Relaxed structures from a DFT study of gaseous CuF(vtms); name: fluoro(vinyltrimethylsilane)copper

They can include metastable forms and fragments. An ion may have rearranged or come apart. Learned potentials proposed many of the starting structures.

The neutral form of CuF(vtms) (5 C, 1 Cu, 1 F, 12 H and 1 Si atoms, singlet), relaxed in ωB97X-D3(BJ):
20
pbc="F F F"
Cu -0.454 -1.516 1.85
F -0.431 -1.105 3.579
C -0.114 -2.412 0.044
C -0.802 -1.231 -0.121
Si -0.001 0.469 -0.327
C 1.823 0.312 0.045
C -0.828 1.633 0.875
C -0.28 1.024 -2.091
H -0.618 -3.386 0.016
H 0.982 -2.441 0.016
H -1.892 -1.305 -0.25
H 2.325 -0.395 -0.635
H 2.312 1.292 -0.076
H 1.996 -0.018 1.082
H -0.427 2.653 0.761
H -0.663 1.316 1.918
H -1.915 1.677 0.701
H -1.354 1.08 -2.326
H 0.152 2.024 -2.254
H 0.189 0.331 -2.807

The cation of CuF(vtms) (5 C, 1 Cu, 1 F, 12 H and 1 Si atoms, charge +1, doublet), relaxed in ωB97X-D3(BJ):
20
pbc="F F F"
Cu 1.148 -1.644 0.382
F 1.394 -3.325 0.728
C -1.192 -2.124 0.067
C -0.843 -1.013 0.784
Si -0.162 0.574 0.009
C 1.802 0.323 -0.065
C -0.425 2.007 1.136
C -0.714 0.745 -1.745
H -1.547 -3.041 0.551
H -1.152 -2.141 -1.031
H -0.967 -1.072 1.875
H 2.335 -0.305 -0.812
H 1.934 1.322 -0.517
H 2.369 0.369 0.881
H 0.042 2.919 0.731
H -0.009 1.821 2.138
H -1.504 2.202 1.247
H -1.809 0.858 -1.791
H -0.267 1.643 -2.2
H -0.432 -0.118 -2.368

The anion of CuF(vtms) (5 C, 1 Cu, 1 F, 12 H and 1 Si atoms, charge -1, doublet), relaxed in ωB97X-D3(BJ):
20
pbc="F F F"
Cu -0.014 -1.865 1.871
F 0.3 -1.348 3.615
C -0.225 -2.492 0.011
C -0.904 -1.193 0.037
Si -0.103 0.411 -0.262
C 1.713 0.392 0.243
C -0.98 1.778 0.697
C -0.112 0.961 -2.084
H -0.84 -3.393 -0.135
H 0.741 -2.56 -0.514
H -1.996 -1.201 0.17
H 2.259 -0.406 -0.288
H 2.201 1.354 0.009
H 1.811 0.199 1.324
H -0.555 2.772 0.476
H -0.894 1.589 1.779
H -2.054 1.803 0.442
H -1.146 1.066 -2.454
H 0.404 1.928 -2.226
H 0.392 0.207 -2.712
